Relaxed structures: P63/mmc Tb(10-11) on Cmcm YSi(001)

3 cells of Tb(10-11) on 3 of YSi(001), with [01-1-1] along [310]; the film is strained by −0.6% and −3.5% in the plane and +1.4% along its normal. The learned potential PET-MAD placed the film on the substrate, for up to three pairs of terminations. DFT then relaxed up to 6 Å on each side of the interface, with the rest of the substrate held and the rest of the film rigid, and the same atoms of each slab alone.

The interface (Si18Tb30Y18), relaxed in r2SCAN+rVV10:
66
Lattice="6.4143 5.2628 0 -6.4143 5.2628 0 0 0 38.4" pbc="T T F"
Si -4.279 5.894 7.441
Si -0.003 5.894 7.441
Si 4.273 5.894 7.441
Y -2.139 3.858 7.465
Y 2.137 3.858 7.465
Y -0.001 9.121 7.465
Y 0.001 1.488 9.363
Si -4.276 4.475 9.372
Si 0.001 4.475 9.372
Si 4.277 4.475 9.372
Y -2.137 6.751 9.363
Y 2.139 6.751 9.363
Y -2.138 3.77 11.295
Y 2.138 3.77 11.295
Si -4.277 6.028 11.314
Si 0 6.028 11.314
Si 4.276 6.028 11.314
Y 0 9.033 11.295
Y 0.008 1.457 13.233
Si -4.272 4.446 13.227
Si -0.004 4.438 13.23
Si 4.271 4.458 13.211
Y -2.139 6.711 13.244
Y 2.126 6.711 13.244
Si 4.274 6.065 15.114
Y -2.147 3.781 15.239
Y 2.143 3.785 15.226
Si -4.266 6.031 15.175
Si -0.03 5.981 15.184
Y -0.003 9.05 15.16
Y 2.056 6.791 16.95
Y -0.005 1.531 17.031
Si 4.325 4.595 16.996
Y -2.092 6.813 17.047
Si -4.359 4.596 17.163
Si 0.031 4.519 17.344
Tb -2.604 3.213 19.018
Tb 2.719 4.303 19.269
Tb -0.113 9.426 19.252
Tb -3.784 6.071 19.752
Tb -0.118 6.088 19.857
Tb 0.095 2.669 20.285
Tb 4.518 6.078 22.126
Tb -1.938 7.926 22.128
Tb -1.913 4.418 22.33
Tb 1.586 7.96 22.284
Tb 1.558 4.394 22.639
Tb -4.932 6.102 22.783
Tb -0.356 2.631 24.922
Tb -0.356 6.14 24.922
Tb -0.356 9.648 24.922
Tb 3.089 2.627 25.361
Tb -3.325 4.382 25.361
Tb 3.089 6.136 25.361
Tb 1.169 4.384 27.758
Tb -5.245 6.138 27.758
Tb 1.169 7.892 27.758
Tb -1.811 2.627 28.21
Tb 4.604 4.381 28.21
Tb -1.81 6.136 28.21
Tb 2.661 2.628 30.44
Tb -3.753 4.382 30.44
Tb 2.661 6.136 30.44
Tb -0.329 0.869 30.861
Tb -0.329 4.378 30.861
Tb -0.329 7.886 30.861

The strained slab of P63/mmc Tb(10-11) alone (Tb30), relaxed in r2SCAN+rVV10:
30
Lattice="6.4143 5.2628 0 -6.4143 5.2628 0 0 0 25.6" pbc="T T F"
Tb 2.908 4.384 7.19
Tb -3.508 6.138 7.193
Tb 2.907 7.892 7.192
Tb 0.005 2.63 7.559
Tb 0.005 6.138 7.556
Tb 0.004 9.647 7.562
Tb -1.938 4.385 9.806
Tb 4.476 6.139 9.808
Tb -1.939 7.892 9.807
Tb 1.482 4.385 10.23
Tb -4.933 6.139 10.233
Tb 1.482 7.892 10.232
Tb -0.434 2.631 12.583
Tb -0.434 6.14 12.583
Tb -0.434 9.648 12.583
Tb 3.011 2.628 13.021
Tb -3.403 4.382 13.021
Tb 3.011 6.136 13.021
Tb 1.091 4.384 15.418
Tb -5.323 6.138 15.418
Tb 1.091 7.893 15.418
Tb -1.889 2.627 15.871
Tb 4.526 4.382 15.871
Tb -1.889 6.136 15.871
Tb 2.583 2.628 18.101
Tb -3.832 4.382 18.101
Tb 2.583 6.136 18.101
Tb -0.408 0.87 18.521
Tb -0.408 4.378 18.521
Tb -0.408 7.887 18.521
